Relaxed surfaces of Pt3Ge2 (Pnma)

Miller indices refer to the conventional cell with roughly a = 12.2 Å, b = 7.5 Å, c = 6.9 Å. A slab's termination, or an adsorbate's site, needn't be the most stable one. Unless it was free, the lattice is the bulk crystal's, which may come from another functional.

A (102) slab with H added as an adsorbate (48 Ge, 1 H and 72 Pt atoms), relaxed in RPBE with the first 60 atoms held:
121
Lattice="7.6832 0 0 0 25.9403 0 0 0 24.4042" pbc="T T F"
Ge 0.016 4.138 5.857
Ge 3.826 4.138 5.857
Ge 0.014 17.109 5.857
Ge 3.828 17.109 5.857
Ge 1.921 7.573 6.925
Ge 1.921 20.541 6.925
Ge 1.921 0.918 6.963
Ge 1.921 13.889 6.965
Pt 4.253 1.884 7.175
Pt 7.271 1.884 7.175
Pt 4.253 14.855 7.176
Pt 7.271 14.855 7.176
Pt 4.319 8.399 7.312
Pt 7.206 8.399 7.312
Pt 4.319 21.369 7.31
Pt 7.206 21.369 7.31
Pt 1.921 3.414 7.444
Pt 1.921 16.385 7.439
Pt 5.762 4.178 7.544
Pt 5.762 17.148 7.545
Pt 1.921 9.902 7.717
Pt 5.762 10.648 7.731
Pt 1.921 22.872 7.712
Pt 5.762 23.617 7.73
Pt 0.456 5.715 7.944
Pt 3.385 5.715 7.944
Pt 0.456 18.684 7.946
Pt 3.385 18.684 7.946
Pt 0.474 12.184 8.097
Pt 3.368 12.184 8.097
Pt 0.474 25.154 8.094
Pt 3.368 25.154 8.094
Ge 5.762 0.136 8.19
Ge 5.762 13.107 8.193
Ge 5.762 6.633 8.287
Ge 5.762 19.603 8.287
Ge 3.867 3.385 9.28
Ge 7.658 3.385 9.28
Ge 3.903 9.909 9.295
Ge 7.622 9.909 9.295
Ge 3.864 16.355 9.28
Ge 7.661 16.355 9.28
Ge 3.901 22.878 9.293
Ge 7.624 22.878 9.293
Ge 1.921 6.309 10.11
Ge 1.921 19.279 10.111
Ge 1.921 12.811 10.172
Ge 1.921 25.781 10.169
Pt 4.327 0.867 10.372
Pt 7.198 0.867 10.372
Pt 4.314 7.315 10.379
Pt 7.21 7.315 10.379
Pt 4.327 13.837 10.375
Pt 7.197 13.837 10.375
Pt 4.314 20.285 10.378
Pt 7.21 20.285 10.378
Pt 1.921 15.358 10.713
Pt 1.921 21.759 10.876
Pt 5.762 3.228 11.03
Pt 5.762 9.629 11.193
Pt 1.921 2.387 10.71
Pt 1.921 8.789 10.872
Pt 5.762 16.198 11.015
Pt 5.762 22.603 11.192
Pt 0.473 4.706 11.523
Pt 3.369 4.706 11.523
Pt 0.484 11.15 11.525
Pt 3.358 11.15 11.525
Pt 0.468 17.665 11.548
Pt 3.374 17.665 11.548
Pt 0.485 24.119 11.528
Pt 3.356 24.119 11.528
Ge 5.762 12.179 11.739
Ge 5.762 25.152 11.736
Ge 5.762 5.71 11.793
Ge 5.762 18.679 11.79
Ge 0.065 2.106 12.606
Ge 3.776 2.106 12.606
Ge 0.017 8.637 12.627
Ge 3.824 8.637 12.627
Ge 0.049 15.076 12.599
Ge 3.793 15.076 12.599
Ge 0.018 21.614 12.626
Ge 3.823 21.614 12.626
Ge 1.921 5.391 13.613
Ge 1.921 18.398 13.598
Ge 1.921 11.87 13.701
Ge 1.921 24.845 13.72
Pt 4.313 12.812 13.81
Pt 7.212 12.812 13.81
Pt 4.313 25.777 13.808
Pt 7.212 25.777 13.808
Pt 4.299 6.31 13.963
Pt 7.226 6.31 13.963
Pt 4.299 19.282 13.952
Pt 7.226 19.282 13.952
Pt 1.921 1.371 14.172
Pt 5.762 2.124 14.172
Pt 1.921 14.322 14.173
Pt 5.762 15.114 14.164
Pt 1.921 7.852 14.329
Pt 1.921 20.83 14.341
Pt 5.762 8.601 14.497
Pt 5.762 21.572 14.483
Pt 0.475 3.625 14.581
Pt 3.367 3.625 14.581
Pt 0.46 16.634 14.614
Pt 3.382 16.634 14.614
Pt 0.403 10.143 14.734
Pt 3.438 10.143 14.734
Pt 0.399 23.112 14.743
Pt 3.442 23.112 14.743
Ge 5.762 11.109 14.94
Ge 5.762 4.45 14.985
Ge 5.762 17.444 15.027
Ge 5.762 24.083 14.956
H 1.921 15.898 15.414
Ge 0.008 7.887 16.05
Ge 3.834 7.887 16.05
Ge 3.844 20.86 16.053
Ge 7.681 20.86 16.053

A (102) slab with H added as an adsorbate (48 Ge, 1 H and 72 Pt atoms), relaxed in RPBE with the first 60 atoms held:
121
Lattice="7.6832 0 0 0 25.9403 0 0 0 24.4042" pbc="T T F"
Ge 0.016 4.138 5.857
Ge 3.826 4.138 5.857
Ge 0.014 17.109 5.857
Ge 3.828 17.109 5.857
Ge 1.921 7.573 6.925
Ge 1.921 20.541 6.925
Ge 1.921 0.918 6.963
Ge 1.921 13.889 6.965
Pt 4.253 1.884 7.175
Pt 7.271 1.884 7.175
Pt 4.253 14.855 7.176
Pt 7.271 14.855 7.176
Pt 4.319 8.399 7.312
Pt 7.206 8.399 7.312
Pt 4.319 21.369 7.31
Pt 7.206 21.369 7.31
Pt 1.921 3.414 7.444
Pt 1.921 16.385 7.439
Pt 5.762 4.178 7.544
Pt 5.762 17.148 7.545
Pt 1.921 9.902 7.717
Pt 5.762 10.648 7.731
Pt 1.921 22.872 7.712
Pt 5.762 23.617 7.73
Pt 0.456 5.715 7.944
Pt 3.385 5.715 7.944
Pt 0.456 18.684 7.946
Pt 3.385 18.684 7.946
Pt 0.474 12.184 8.097
Pt 3.368 12.184 8.097
Pt 0.474 25.154 8.094
Pt 3.368 25.154 8.094
Ge 5.762 0.136 8.19
Ge 5.762 13.107 8.193
Ge 5.762 6.633 8.287
Ge 5.762 19.603 8.287
Ge 3.867 3.385 9.28
Ge 7.658 3.385 9.28
Ge 3.903 9.909 9.295
Ge 7.622 9.909 9.295
Ge 3.864 16.355 9.28
Ge 7.661 16.355 9.28
Ge 3.901 22.878 9.293
Ge 7.624 22.878 9.293
Ge 1.921 6.309 10.11
Ge 1.921 19.279 10.111
Ge 1.921 12.811 10.172
Ge 1.921 25.781 10.169
Pt 4.327 0.867 10.372
Pt 7.198 0.867 10.372
Pt 4.314 7.315 10.379
Pt 7.21 7.315 10.379
Pt 4.327 13.837 10.375
Pt 7.197 13.837 10.375
Pt 4.314 20.285 10.378
Pt 7.21 20.285 10.378
Pt 1.921 15.358 10.713
Pt 1.921 21.759 10.876
Pt 5.762 3.228 11.03
Pt 5.762 9.629 11.193
Pt 1.917 2.384 10.755
Pt 1.921 8.787 10.861
Pt 5.763 16.202 11.033
Pt 5.763 22.601 11.19
Pt 0.472 4.712 11.527
Pt 0.485 11.149 11.53
Pt 3.356 11.148 11.531
Pt 0.475 17.676 11.527
Pt 3.37 17.677 11.526
Pt 0.486 24.12 11.523
Pt 3.357 24.12 11.523
Pt 3.372 4.689 11.566
Ge 5.761 12.179 11.734
Ge 5.762 25.148 11.734
Ge 5.76 5.712 11.79
Ge 5.765 18.682 11.792
Ge 0.024 2.124 12.604
Ge 3.803 2.099 12.604
Ge 0.026 8.65 12.621
Ge 3.813 8.639 12.623
Ge 0.06 15.085 12.609
Ge 3.781 15.084 12.609
Ge 0.019 21.608 12.626
Ge 3.83 21.607 12.626
Ge 1.904 5.424 13.616
Ge 1.927 18.363 13.616
Ge 1.917 11.883 13.717
Ge 1.931 24.841 13.703
Pt 4.31 12.814 13.804
Pt 7.209 12.813 13.801
Pt 4.313 25.771 13.808
Pt 7.239 25.792 13.795
Pt 7.224 6.332 13.948
Pt 4.294 6.297 13.961
Pt 4.307 19.283 13.962
Pt 7.234 19.283 13.959
Pt 1.912 1.372 14.224
Pt 5.758 2.122 14.203
Pt 1.92 14.345 14.171
Pt 5.763 15.096 14.187
Pt 1.919 7.864 14.345
Pt 1.93 20.824 14.331
Pt 5.749 8.612 14.457
Pt 5.773 21.575 14.497
Pt 0.446 3.655 14.574
Pt 3.385 3.679 14.618
Pt 0.477 16.599 14.587
Pt 3.369 16.597 14.589
Pt 0.393 10.147 14.737
Pt 3.434 10.149 14.736
Pt 0.414 23.115 14.733
Pt 3.45 23.111 14.734
Ge 5.781 24.085 14.929
Ge 5.783 4.471 15.005
Ge 5.757 11.12 14.954
Ge 5.767 17.426 14.985
H 2.705 2.381 15.498
Ge 3.846 7.897 16.048
Ge 7.665 7.902 16.046
Ge 0.016 20.856 16.049
Ge 3.844 20.857 16.049

A (102) slab (48 Ge and 72 Pt atoms), relaxed in RPBE with the first 60 atoms held:
120
Lattice="7.6832 0 0 0 25.9403 0 0 0 24.4042" pbc="T T F"
Ge 0.016 4.138 5.857
Ge 3.826 4.138 5.857
Ge 0.014 17.109 5.857
Ge 3.828 17.109 5.857
Ge 1.921 7.573 6.925
Ge 1.921 20.541 6.925
Ge 1.921 0.918 6.963
Ge 1.921 13.889 6.965
Pt 4.253 1.884 7.175
Pt 7.271 1.884 7.175
Pt 4.253 14.855 7.176
Pt 7.271 14.855 7.176
Pt 4.319 8.399 7.312
Pt 7.206 8.399 7.312
Pt 4.319 21.369 7.31
Pt 7.206 21.369 7.31
Pt 1.921 3.414 7.444
Pt 1.921 16.385 7.439
Pt 5.762 4.178 7.544
Pt 5.762 17.148 7.545
Pt 1.921 9.902 7.717
Pt 5.762 10.648 7.731
Pt 1.921 22.872 7.712
Pt 5.762 23.617 7.73
Pt 0.456 5.715 7.944
Pt 3.385 5.715 7.944
Pt 0.456 18.684 7.946
Pt 3.385 18.684 7.946
Pt 0.474 12.184 8.097
Pt 3.368 12.184 8.097
Pt 0.474 25.154 8.094
Pt 3.368 25.154 8.094
Ge 5.762 0.136 8.19
Ge 5.762 13.107 8.193
Ge 5.762 6.633 8.287
Ge 5.762 19.603 8.287
Ge 3.867 3.385 9.28
Ge 7.658 3.385 9.28
Ge 3.903 9.909 9.295
Ge 7.622 9.909 9.295
Ge 3.864 16.355 9.28
Ge 7.661 16.355 9.28
Ge 3.901 22.878 9.293
Ge 7.624 22.878 9.293
Ge 1.921 6.309 10.11
Ge 1.921 19.279 10.111
Ge 1.921 12.811 10.172
Ge 1.921 25.781 10.169
Pt 4.327 0.867 10.372
Pt 7.198 0.867 10.372
Pt 4.314 7.315 10.379
Pt 7.21 7.315 10.379
Pt 4.327 13.837 10.375
Pt 7.197 13.837 10.375
Pt 4.314 20.285 10.378
Pt 7.21 20.285 10.378
Pt 1.921 15.358 10.713
Pt 1.921 21.759 10.876
Pt 5.762 3.228 11.03
Pt 5.762 9.629 11.193
Pt 1.921 2.386 10.711
Pt 1.921 8.787 10.874
Pt 5.762 16.198 11.034
Pt 5.762 22.602 11.188
Pt 0.473 4.704 11.523
Pt 3.368 4.704 11.523
Pt 0.486 11.146 11.53
Pt 3.355 11.146 11.53
Pt 0.473 17.675 11.524
Pt 3.368 17.675 11.524
Pt 0.486 24.118 11.526
Pt 3.355 24.118 11.526
Ge 5.762 12.177 11.733
Ge 5.762 25.148 11.732
Ge 5.762 5.708 11.791
Ge 5.762 18.679 11.79
Ge 0.065 2.105 12.606
Ge 3.777 2.105 12.606
Ge 0.016 8.634 12.627
Ge 3.826 8.634 12.627
Ge 0.061 15.076 12.609
Ge 3.781 15.076 12.609
Ge 0.014 21.605 12.626
Ge 3.828 21.605 12.626
Ge 1.921 5.385 13.614
Ge 1.921 18.358 13.613
Ge 1.921 11.875 13.718
Ge 1.921 24.842 13.712
Pt 4.315 12.805 13.806
Pt 7.209 12.805 13.806
Pt 4.315 25.774 13.806
Pt 7.21 25.774 13.806
Pt 4.299 6.304 13.957
Pt 7.226 6.304 13.957
Pt 4.3 19.277 13.959
Pt 7.225 19.277 13.959
Pt 1.921 1.364 14.17
Pt 5.762 2.122 14.174
Pt 1.921 14.339 14.171
Pt 5.762 15.092 14.184
Pt 1.921 7.845 14.328
Pt 1.921 20.817 14.324
Pt 5.762 8.595 14.497
Pt 5.762 21.568 14.498
Pt 0.476 3.618 14.585
Pt 3.365 3.618 14.585
Pt 0.476 16.593 14.584
Pt 3.366 16.593 14.584
Pt 0.405 10.133 14.734
Pt 3.436 10.133 14.734
Pt 0.405 23.105 14.732
Pt 3.436 23.105 14.732
Ge 5.762 11.101 14.944
Ge 5.762 24.072 14.945
Ge 5.762 4.448 14.982
Ge 5.762 17.42 14.984
Ge 0.007 7.875 16.047
Ge 3.834 7.875 16.047
Ge 0.009 20.847 16.047
Ge 3.833 20.847 16.047

A (102) slab with S added as an adsorbate (48 Ge, 72 Pt and 1 S atoms), relaxed in RPBE with the first 60 atoms held:
121
Lattice="7.6832 0 0 0 25.9403 0 0 0 24.4042" pbc="T T F"
Ge 0.016 4.138 5.857
Ge 3.826 4.138 5.857
Ge 0.014 17.109 5.857
Ge 3.828 17.109 5.857
Ge 1.921 7.573 6.925
Ge 1.921 20.541 6.925
Ge 1.921 0.918 6.963
Ge 1.921 13.889 6.965
Pt 4.253 1.884 7.175
Pt 7.271 1.884 7.175
Pt 4.253 14.855 7.176
Pt 7.271 14.855 7.176
Pt 4.319 8.399 7.312
Pt 7.206 8.399 7.312
Pt 4.319 21.369 7.31
Pt 7.206 21.369 7.31
Pt 1.921 3.414 7.444
Pt 1.921 16.385 7.439
Pt 5.762 4.178 7.544
Pt 5.762 17.148 7.545
Pt 1.921 9.902 7.717
Pt 5.762 10.648 7.731
Pt 1.921 22.872 7.712
Pt 5.762 23.617 7.73
Pt 0.456 5.715 7.944
Pt 3.385 5.715 7.944
Pt 0.456 18.684 7.946
Pt 3.385 18.684 7.946
Pt 0.474 12.184 8.097
Pt 3.368 12.184 8.097
Pt 0.474 25.154 8.094
Pt 3.368 25.154 8.094
Ge 5.762 0.136 8.19
Ge 5.762 13.107 8.193
Ge 5.762 6.633 8.287
Ge 5.762 19.603 8.287
Ge 3.867 3.385 9.28
Ge 7.658 3.385 9.28
Ge 3.903 9.909 9.295
Ge 7.622 9.909 9.295
Ge 3.864 16.355 9.28
Ge 7.661 16.355 9.28
Ge 3.901 22.878 9.293
Ge 7.624 22.878 9.293
Ge 1.921 6.309 10.11
Ge 1.921 19.279 10.111
Ge 1.921 12.811 10.172
Ge 1.921 25.781 10.169
Pt 4.327 0.867 10.372
Pt 7.198 0.867 10.372
Pt 4.314 7.315 10.379
Pt 7.21 7.315 10.379
Pt 4.327 13.837 10.375
Pt 7.197 13.837 10.375
Pt 4.314 20.285 10.378
Pt 7.21 20.285 10.378
Pt 1.921 15.358 10.713
Pt 1.921 21.759 10.876
Pt 5.762 3.228 11.03
Pt 5.762 9.629 11.193
Pt 1.921 2.384 10.72
Pt 1.921 8.79 10.857
Pt 5.762 16.201 11.035
Pt 5.762 22.601 11.194
Pt 0.483 11.151 11.529
Pt 3.358 11.151 11.53
Pt 0.473 17.678 11.529
Pt 3.368 17.678 11.529
Pt 0.478 24.127 11.523
Pt 3.363 24.127 11.522
Pt 0.467 4.677 11.576
Pt 3.374 4.677 11.576
Ge 5.762 12.181 11.738
Ge 5.763 25.161 11.729
Ge 5.762 5.709 11.785
Ge 5.762 18.682 11.795
Ge 0.087 2.187 12.625
Ge 3.756 2.187 12.626
Ge 0.025 8.644 12.619
Ge 3.817 8.644 12.619
Ge 0.057 15.084 12.608
Ge 3.785 15.085 12.608
Ge 0.022 21.613 12.62
Ge 3.819 21.614 12.62
Ge 1.92 5.401 13.615
Ge 1.921 18.381 13.618
Ge 1.921 11.886 13.719
Ge 1.922 24.854 13.661
Pt 4.313 12.814 13.807
Pt 7.212 12.815 13.807
Pt 4.307 25.819 13.78
Pt 7.219 25.819 13.78
Pt 4.291 6.307 13.926
Pt 7.234 6.307 13.926
Pt 4.301 19.299 13.97
Pt 7.224 19.3 13.97
Pt 5.764 2.195 14.145
Pt 1.921 14.354 14.167
Pt 5.762 15.101 14.187
Pt 1.92 1.359 14.264
Pt 1.921 7.857 14.327
Pt 1.921 20.844 14.341
Pt 5.762 8.601 14.457
Pt 5.762 21.606 14.461
Pt 0.475 16.61 14.579
Pt 3.366 16.61 14.579
Pt 0.397 10.144 14.726
Pt 3.445 10.144 14.726
Pt 0.395 23.146 14.709
Pt 3.446 23.146 14.711
Pt 0.44 3.73 14.86
Pt 3.403 3.728 14.854
Ge 5.762 24.126 14.917
Ge 5.762 11.116 14.957
Ge 5.762 17.432 14.983
Ge 5.762 4.543 15.062
Ge 3.843 7.9 16.04
Ge 7.681 7.9 16.04
Ge 3.847 20.896 16.043
Ge 7.678 20.897 16.042
S 1.924 2.627 16.285

A (102) slab with S added as an adsorbate (48 Ge, 72 Pt and 1 S atoms), relaxed in RPBE with the first 60 atoms held:
121
Lattice="7.6832 0 0 0 25.9403 0 0 0 24.4042" pbc="T T F"
Ge 0.016 4.138 5.857
Ge 3.826 4.138 5.857
Ge 0.014 17.109 5.857
Ge 3.828 17.109 5.857
Ge 1.921 7.573 6.925
Ge 1.921 20.541 6.925
Ge 1.921 0.918 6.963
Ge 1.921 13.889 6.965
Pt 4.253 1.884 7.175
Pt 7.271 1.884 7.175
Pt 4.253 14.855 7.176
Pt 7.271 14.855 7.176
Pt 4.319 8.399 7.312
Pt 7.206 8.399 7.312
Pt 4.319 21.369 7.31
Pt 7.206 21.369 7.31
Pt 1.921 3.414 7.444
Pt 1.921 16.385 7.439
Pt 5.762 4.178 7.544
Pt 5.762 17.148 7.545
Pt 1.921 9.902 7.717
Pt 5.762 10.648 7.731
Pt 1.921 22.872 7.712
Pt 5.762 23.617 7.73
Pt 0.456 5.715 7.944
Pt 3.385 5.715 7.944
Pt 0.456 18.684 7.946
Pt 3.385 18.684 7.946
Pt 0.474 12.184 8.097
Pt 3.368 12.184 8.097
Pt 0.474 25.154 8.094
Pt 3.368 25.154 8.094
Ge 5.762 0.136 8.19
Ge 5.762 13.107 8.193
Ge 5.762 6.633 8.287
Ge 5.762 19.603 8.287
Ge 3.867 3.385 9.28
Ge 7.658 3.385 9.28
Ge 3.903 9.909 9.295
Ge 7.622 9.909 9.295
Ge 3.864 16.355 9.28
Ge 7.661 16.355 9.28
Ge 3.901 22.878 9.293
Ge 7.624 22.878 9.293
Ge 1.921 6.309 10.11
Ge 1.921 19.279 10.111
Ge 1.921 12.811 10.172
Ge 1.921 25.781 10.169
Pt 4.327 0.867 10.372
Pt 7.198 0.867 10.372
Pt 4.314 7.315 10.379
Pt 7.21 7.315 10.379
Pt 4.327 13.837 10.375
Pt 7.197 13.837 10.375
Pt 4.314 20.285 10.378
Pt 7.21 20.285 10.378
Pt 1.921 15.358 10.713
Pt 1.921 21.759 10.876
Pt 5.762 3.228 11.03
Pt 5.762 9.629 11.193
Pt 1.921 2.386 10.712
Pt 1.928 8.803 10.868
Pt 5.791 16.188 11.071
Pt 5.763 22.605 11.186
Pt 0.471 4.702 11.522
Pt 3.366 4.702 11.526
Pt 0.467 11.151 11.518
Pt 0.511 17.687 11.531
Pt 0.484 24.124 11.525
Pt 3.356 24.121 11.527
Pt 3.357 11.162 11.561
Pt 3.408 17.667 11.552
Ge 5.76 25.153 11.734
Ge 5.76 5.708 11.793
Ge 5.761 12.176 11.758
Ge 5.786 18.686 11.795
Ge 3.799 15.164 12.538
Ge 0.064 2.118 12.607
Ge 3.776 2.113 12.608
Ge 0.022 8.641 12.622
Ge 3.825 8.62 12.625
Ge 7.682 15.052 12.62
Ge 0.03 21.648 12.621
Ge 3.834 21.612 12.624
Ge 1.913 5.383 13.616
Ge 1.953 18.381 13.639
Ge 1.868 11.834 13.68
Ge 1.922 24.852 13.712
Pt 4.223 12.811 13.776
Pt 7.198 12.79 13.834
Pt 4.315 25.784 13.804
Pt 7.212 25.787 13.799
Pt 7.269 19.334 13.89
Pt 4.285 6.303 13.961
Pt 7.217 6.296 13.951
Pt 4.321 19.281 13.981
Pt 1.92 1.371 14.175
Pt 5.76 2.127 14.18
Pt 1.905 14.352 14.192
Pt 1.904 7.844 14.339
Pt 5.745 15.114 14.283
Pt 1.944 20.847 14.327
Pt 5.757 8.587 14.482
Pt 0.464 16.638 14.542
Pt 5.771 21.59 14.468
Pt 0.472 3.619 14.598
Pt 3.361 3.621 14.593
Pt 3.43 10.12 14.737
Pt 3.465 16.677 14.678
Pt 3.448 23.128 14.74
Pt 0.388 10.125 14.76
Pt 0.404 23.125 14.752
Ge 5.744 11.094 14.925
Ge 5.755 4.451 14.993
Ge 5.768 24.098 14.965
Ge 5.862 17.533 15.076
S 3.788 14.513 15.684
Ge 3.827 7.883 16.049
Ge 0.018 20.875 16.039
Ge 7.669 7.855 16.052
Ge 3.856 20.883 16.052

A (102) slab with S added as an adsorbate (48 Ge, 72 Pt and 1 S atoms), relaxed in RPBE with the first 60 atoms held:
121
Lattice="7.6832 0 0 0 25.9403 0 0 0 24.4042" pbc="T T F"
Ge 0.016 4.138 5.857
Ge 3.826 4.138 5.857
Ge 0.014 17.109 5.857
Ge 3.828 17.109 5.857
Ge 1.921 7.573 6.925
Ge 1.921 20.541 6.925
Ge 1.921 0.918 6.963
Ge 1.921 13.889 6.965
Pt 4.253 1.884 7.175
Pt 7.271 1.884 7.175
Pt 4.253 14.855 7.176
Pt 7.271 14.855 7.176
Pt 4.319 8.399 7.312
Pt 7.206 8.399 7.312
Pt 4.319 21.369 7.31
Pt 7.206 21.369 7.31
Pt 1.921 3.414 7.444
Pt 1.921 16.385 7.439
Pt 5.762 4.178 7.544
Pt 5.762 17.148 7.545
Pt 1.921 9.902 7.717
Pt 5.762 10.648 7.731
Pt 1.921 22.872 7.712
Pt 5.762 23.617 7.73
Pt 0.456 5.715 7.944
Pt 3.385 5.715 7.944
Pt 0.456 18.684 7.946
Pt 3.385 18.684 7.946
Pt 0.474 12.184 8.097
Pt 3.368 12.184 8.097
Pt 0.474 25.154 8.094
Pt 3.368 25.154 8.094
Ge 5.762 0.136 8.19
Ge 5.762 13.107 8.193
Ge 5.762 6.633 8.287
Ge 5.762 19.603 8.287
Ge 3.867 3.385 9.28
Ge 7.658 3.385 9.28
Ge 3.903 9.909 9.295
Ge 7.622 9.909 9.295
Ge 3.864 16.355 9.28
Ge 7.661 16.355 9.28
Ge 3.901 22.878 9.293
Ge 7.624 22.878 9.293
Ge 1.921 6.309 10.11
Ge 1.921 19.279 10.111
Ge 1.921 12.811 10.172
Ge 1.921 25.781 10.169
Pt 4.327 0.867 10.372
Pt 7.198 0.867 10.372
Pt 4.314 7.315 10.379
Pt 7.21 7.315 10.379
Pt 4.327 13.837 10.375
Pt 7.197 13.837 10.375
Pt 4.314 20.285 10.378
Pt 7.21 20.285 10.378
Pt 1.921 15.358 10.713
Pt 1.921 21.759 10.876
Pt 5.762 3.228 11.03
Pt 5.762 9.629 11.193
Pt 1.921 2.384 10.718
Pt 1.921 8.796 10.878
Pt 5.762 16.185 11.04
Pt 5.762 22.59 11.236
Pt 0.475 4.704 11.524
Pt 3.367 4.704 11.524
Pt 0.482 11.162 11.539
Pt 3.36 11.162 11.539
Pt 0.483 17.649 11.493
Pt 3.358 17.649 11.493
Pt 0.488 24.12 11.518
Pt 3.354 24.12 11.518
Ge 5.762 12.193 11.741
Ge 5.762 18.659 11.743
Ge 5.762 25.14 11.746
Ge 5.762 5.703 11.789
Ge 0.071 2.07 12.608
Ge 3.771 2.07 12.608
Ge 0.014 8.633 12.621
Ge 3.827 8.633 12.621
Ge 3.856 15.146 12.651
Ge 7.669 15.146 12.651
Ge 0.082 21.585 12.665
Ge 3.759 21.585 12.665
Ge 1.921 5.388 13.614
Ge 1.921 18.321 13.607
Ge 1.921 11.911 13.705
Ge 1.921 24.814 13.707
Pt 4.331 12.87 13.811
Pt 7.194 12.87 13.811
Pt 4.288 19.236 13.829
Pt 7.237 19.236 13.829
Pt 4.328 25.738 13.848
Pt 7.197 25.738 13.848
Pt 4.298 6.303 13.959
Pt 7.227 6.303 13.959
Pt 1.921 14.359 14.138
Pt 1.921 1.328 14.183
Pt 5.762 2.105 14.166
Pt 1.921 7.858 14.318
Pt 5.762 15.155 14.378
Pt 5.762 8.605 14.489
Pt 1.921 20.739 14.518
Pt 5.762 21.536 14.497
Pt 0.48 3.601 14.563
Pt 3.361 3.601 14.563
Pt 0.402 10.161 14.698
Pt 3.44 10.161 14.698
Pt 0.487 16.592 14.65
Pt 3.355 16.592 14.65
Pt 0.459 23.053 14.721
Pt 3.382 23.053 14.721
Ge 5.762 11.124 14.921
Ge 5.762 4.436 14.966
Ge 5.762 24.002 14.953
Ge 5.762 17.545 15.193
Ge 0.009 7.904 16.033
Ge 3.832 7.904 16.033
Ge 4.059 20.463 16.096
Ge 7.466 20.463 16.096
S 5.762 18.663 17.186

A (001) slab with H added as an adsorbate (32 Ge, 1 H and 48 Pt atoms), relaxed in RPBE with the first 40 atoms held:
81
Lattice="7.6832 0 0 0 12.4848 0 0 0 30.046" pbc="T T F"
Ge 0.049 3.133 5.905
Ge 3.793 3.133 5.905
Pt 5.762 3.466 7.445
Pt 1.921 2.755 7.586
Pt 4.249 1.177 7.732
Pt 7.276 1.177 7.732
Pt 0.384 5.076 7.718
Pt 3.458 5.076 7.718
Ge 1.921 0.174 7.795
Ge 5.762 6.072 7.78
Ge 1.921 6.449 9.22
Ge 5.762 12.252 9.218
Ge 3.87 3.138 9.383
Ge 7.655 3.138 9.383
Pt 4.314 7.388 9.391
Pt 7.211 7.388 9.391
Pt 0.472 11.333 9.386
Pt 3.369 11.333 9.386
Pt 1.921 8.971 9.466
Pt 5.762 9.745 9.489
Pt 1.921 2.681 11.043
Ge 1.921 0.089 11.126
Pt 4.326 1.12 11.117
Pt 7.199 1.12 11.117
Pt 5.762 3.564 11.088
Pt 0.483 5.122 11.134
Pt 3.359 5.122 11.134
Ge 5.762 6.16 11.136
Ge 0.012 9.357 11.069
Ge 3.83 9.357 11.069
Ge 0.019 3.107 12.867
Ge 3.822 3.107 12.867
Ge 1.921 6.34 12.893
Pt 4.306 7.383 12.88
Pt 7.219 7.383 12.88
Pt 5.762 9.802 12.943
Pt 0.464 11.352 12.868
Pt 3.377 11.352 12.868
Ge 5.762 12.399 12.889
Pt 1.921 8.935 12.97
Ge 1.921 0.101 14.636
Pt 1.921 2.687 14.604
Pt 5.762 3.551 14.561
Pt 4.309 1.141 14.697
Pt 7.215 1.141 14.697
Pt 0.46 5.099 14.669
Pt 3.382 5.099 14.669
Ge 5.762 6.147 14.654
Ge 3.863 9.358 14.671
Ge 7.662 9.358 14.671
Ge 1.921 6.319 16.415
Pt 4.321 7.353 16.414
Pt 7.204 7.353 16.414
Pt 0.49 11.358 16.384
Pt 3.352 11.358 16.384
Ge 5.762 12.382 16.43
Ge 3.861 3.158 16.487
Ge 7.664 3.158 16.487
Pt 1.921 8.915 16.468
Pt 5.762 9.8 16.493
Pt 1.921 2.756 18.049
Pt 4.328 1.15 18.146
Pt 7.197 1.15 18.146
Pt 5.762 3.531 18.095
Ge 1.921 0.263 18.24
Pt 0.475 5.12 18.187
Pt 3.366 5.12 18.187
Ge 0.021 9.348 18.151
Ge 3.821 9.348 18.151
Ge 5.762 6.055 18.334
Pt 0.464 11.311 19.723
Pt 3.377 11.311 19.723
Ge 1.921 6.476 19.767
Pt 4.256 7.464 19.834
Pt 7.268 7.464 19.834
Pt 5.762 9.864 19.9
Ge 5.762 12.451 19.917
Pt 1.921 9.021 20.173
H 5.762 0.728 21.278
Ge 3.938 9.443 21.619
Ge 7.587 9.443 21.619
